Relaxed point defects in Ag3Sn5P6 (I-43m)

Each is one defect in a periodic cell, named by the atoms that it adds and removes. Nearby atoms may have rearranged, and its site needn't be the most stable one. Unless it was free, the lattice is the bulk crystal's, which may come from another functional.

One Ag vacancy (Ag17P36Sn30), relaxed in r2SCAN:
83
Lattice="0 0 -10.9248 0 10.9248 0 16.3872 -16.3872 16.3872" pbc="T T T"
Ag 0.035 -0.005 -8.903
Sn 0.014 5.456 -8.197
P 1.358 1.334 -7.099
P 1.636 6.817 -6.817
Ag 5.433 -3.407 -5.455
Sn 2.745 0 -5.462
Sn 0.014 2.728 -5.469
Ag 5.433 3.407 -5.47
Ag 3.393 5.462 -5.462
Sn 0.014 8.197 -5.456
P 4.121 1.619 -4.1
P 1.636 4.107 -4.107
P 1.358 -1.334 -3.826
Ag 5.433 5.47 -3.407
Sn 3.173 -3.104 -3.104
Sn 5.463 -0.022 -2.715
Sn 0.014 5.469 -2.728
Sn 2.305 2.3 -2.3
Ag 0.035 0.005 -2.022
P 6.812 -4.131 -1.626
P 4.121 4.1 -1.619
P 3.826 -1.301 -1.301
P 7.092 1.345 -1.345
P 1.358 7.099 -1.334
Sn 8.203 -5.462 0
Sn 5.463 -2.715 -0.022
Ag 8.877 0 0
Ag 0.035 2.022 -0.005
Sn 5.463 2.715 0.022
Sn 2.745 5.462 0
Ag 0.035 8.903 0.005
P 9.59 -3.835 1.345
P 7.092 -1.345 1.345
P 3.826 1.301 1.301
P 1.358 3.826 1.334
P 6.812 -6.794 1.626
P 4.121 -4.1 1.619
Ag 10.934 -10.928 2.046
Sn 8.599 -8.59 2.335
Sn 2.305 -2.3 2.3
Sn 10.932 -5.46 2.736
Sn 5.463 0.022 2.715
Sn 7.79 -3.135 3.135
Sn 3.173 3.104 3.104
Ag 5.433 5.455 3.407
P 12.267 -9.584 3.839
P 9.59 -1.345 3.835
P 9.304 -6.797 4.128
P 12.565 -4.129 4.129
P 4.121 -1.619 4.1
P 6.812 1.626 4.131
Sn 13.663 -10.925 5.462
Sn 10.932 -8.189 5.465
Ag 7.486 -5.462 5.462
Ag 14.387 -5.462 5.462
Sn 10.932 -2.736 5.46
Sn 8.203 0 5.462
P 15.061 -9.306 6.801
P 12.565 -6.796 6.796
P 9.304 -4.128 6.797
P 6.812 -1.626 6.794
P 12.267 -12.265 7.086
P 9.59 -9.58 7.09
Sn 14.063 -14.062 7.788
Sn 7.79 -7.79 7.79
Sn 10.932 -5.465 8.189
Sn 13.27 -8.593 8.593
Sn 8.599 -2.335 8.59
Ag 10.934 -10.922 8.879
P 15.061 -6.801 9.306
P 14.773 -12.267 9.582
P 9.59 -7.09 9.58
P 12.267 -3.839 9.584
Ag 12.987 -10.925 10.925
Ag 10.934 -8.879 10.922
Sn 13.663 -5.462 10.925
Ag 10.934 -2.046 10.928
P 14.773 -9.582 12.267
P 12.267 -7.086 12.265
P 15.061 -15.049 12.544
Sn 13.27 -13.256 13.256
Sn 14.063 -7.788 14.062
P 15.061 -12.544 15.049
